Relaxed structures: BaSnO3/Ba0.5Sr0.5ZrO3 on SrZr0.5Sn0.5O3(001)

Each layer is strained to the substrate's lattice, and an alloy is one ordered cell. In a superlattice, the layers' middles were held while the interfaces relaxed.

Bulk BaSnO3, strained in its (001) plane, started from a⁻a⁻c⁻ tilts (BaSnO3), relaxed in r2SCAN:
{"group": "C2/c", "cell": {"a": 10.133, "b": 5.768, "c": 5.768, "beta": 124.69}, "sites": [["Ba", "4e", 0, 0.25, 0.75], ["O", "4e", 0, 0.2499, 0.25], ["O", "8f", 0.25, 0.4998, 0.7501], ["Sn", "4d", 0.25, 0.25, 0.5]]}

Bulk Ba0.5Sr0.5ZrO3, strained in its (001) plane, started from a⁻a⁻c⁺ tilts (Ba0.5Sr0.5ZrO3), relaxed in r2SCAN:
{"group": "P2_1/m", "cell": {"a": 5.768, "b": 8.446, "c": 5.768, "beta": 90.0}, "sites": [["Ba", "2e", 0.491, 0.25, 0.0092], ["O", "2e", 0.0249, 0.75, 0.0397], ["O", "2e", 0.4598, 0.75, 0.4757], ["O", "4f", 0.21, 0.0326, 0.29], ["O", "4f", 0.2851, 0.0003, 0.7851], ["Sr", "2e", 0.0096, 0.75, 0.49], ["Zr", "2a", 0, 0, 0], ["Zr", "2d", 0.5, 0, 0.5]]}

Bulk Ba0.5Sr0.5ZrO3, strained in its (001) plane, started from a⁻a⁻c⁻ tilts (Ba0.5Sr0.5ZrO3), relaxed in r2SCAN:
{"group": "P2/c", "cell": {"a": 5.768, "b": 5.768, "c": 8.476, "beta": 90.0}, "sites": [["Ba", "2e", 0, 0.4999, 0.75], ["O", "2e", 0, 0.0004, 0.25], ["O", "2f", 0.5, 0.4992, 0.25], ["O", "4g", 0.2055, 0.2945, 0.5002], ["O", "4g", 0.3013, 0.1987, 0.9997], ["Sr", "2f", 0.5, 0.0003, 0.25], ["Zr", "2a", 0, 0, 0], ["Zr", "2b", 0.5, 0.5, 0]]}

A superlattice of the two layers (18 Ba, 72 O, 13 Sn, 6 Sr and 11 Zr atoms), relaxed in r2SCAN:
120
Lattice="5.768 0 0 0 5.768 0 0 -0.0007 50.3858" pbc="T T T"
Zr 0.001 0.001 0.037
O 4.186 1.322 0.023
Sn 2.885 2.885 0.04
O 1.585 4.448 0.02
O 1.3 1.608 0.077
O 4.469 4.162 0.079
O 0.003 0.001 2.134
Sr 0 2.884 2.131
O 2.883 2.886 2.127
Ba 2.885 5.767 2.096
Zr 0 -0.001 4.246
O 1.704 1.181 4.237
O 4.627 1.742 4.239
Zr 2.885 2.884 4.234
O 1.141 4.026 4.244
O 4.066 4.589 4.235
Ba 2.884 0 6.356
O 5.767 0.003 6.36
O 2.889 2.884 6.354
Sr 5.767 2.883 6.359
Zr 0 0 8.476
O 4.069 1.185 8.478
O 1.146 1.738 8.474
Zr 2.884 2.884 8.476
O 4.622 4.03 8.479
O 1.699 4.583 8.475
O 0.002 0 10.596
Ba 2.884 0 10.596
Sr 0.002 2.884 10.596
O 2.879 2.884 10.596
Zr 0 0 12.715
O 1.699 1.185 12.716
O 4.622 1.737 12.712
Zr 2.884 2.884 12.715
O 1.146 4.03 12.717
O 4.069 4.582 12.713
Ba 2.884 0 14.834
O 5.766 0 14.834
O 2.889 2.884 14.834
Sr 5.766 2.884 14.834
Zr 0 -0.001 16.956
O 4.069 1.185 16.957
O 1.147 1.736 16.954
Zr 2.884 2.883 16.956
O 4.621 4.03 16.958
O 1.698 4.581 16.954
O 0.001 0 19.079
Sr 0 2.883 19.08
O 2.881 2.883 19.079
Ba 2.884 5.767 19.08
Zr -0.001 -0.001 21.196
O 1.701 1.182 21.196
O 4.623 1.739 21.19
Zr 2.883 2.883 21.196
O 1.143 4.027 21.192
O 4.066 4.585 21.195
O 5.766 0 23.31
O 2.885 2.883 23.31
Sr 5.767 2.883 23.322
Ba 2.883 5.767 23.342
O 1.3 1.582 25.329
O 4.466 4.184 25.33
Sn 5.767 -0.001 25.373
O 4.215 1.33 25.383
Sn 2.883 2.883 25.373
O 1.551 4.435 25.381
O 2.883 2.883 27.462
Ba 5.767 2.883 27.456
O 0 5.767 27.462
Ba 2.883 5.767 27.478
O 1.483 1.399 29.549
O 4.284 4.367 29.549
O 4.365 1.48 29.551
Sn 2.884 2.883 29.55
O 1.402 4.285 29.552
Sn 0 5.767 29.55
Ba 2.884 -0.001 31.64
O 5.767 -0.001 31.637
Ba 0 2.883 31.638
O 2.884 2.883 31.637
Sn 0 -0.001 33.724
O 1.442 1.442 33.723
O 4.326 1.441 33.725
Sn 2.884 2.883 33.724
O 1.442 4.326 33.723
O 4.326 4.325 33.725
O 0.001 -0.001 35.807
Ba 2.884 -0.001 35.807
Ba 0 2.883 35.807
O 2.883 2.883 35.807
Sn 0 -0.001 37.889
O 1.442 1.442 37.89
O 4.326 1.441 37.889
Sn 2.884 2.883 37.889
O 1.442 4.326 37.89
O 4.326 4.325 37.889
Ba 2.884 -0.001 39.972
O 5.767 -0.001 39.972
Ba 0 2.883 39.972
O 2.885 2.883 39.972
Sn 0 -0.001 42.054
O 4.311 1.426 42.055
O 1.427 1.456 42.054
Sn 2.884 2.883 42.056
O 1.457 4.341 42.054
O 4.341 4.31 42.055
O 0.001 0 44.137
Ba 2.884 -0.001 44.135
Ba 0 2.883 44.137
O 2.884 2.883 44.137
Sn 0 -0.001 46.218
O 1.485 1.401 46.225
O 4.366 1.483 46.22
Sn 2.885 2.883 46.224
O 1.403 4.284 46.222
O 4.283 4.367 46.223
Ba 2.885 -0.001 48.28
O 5.767 0.001 48.293
Ba 0.001 2.882 48.302
O 2.887 2.884 48.311
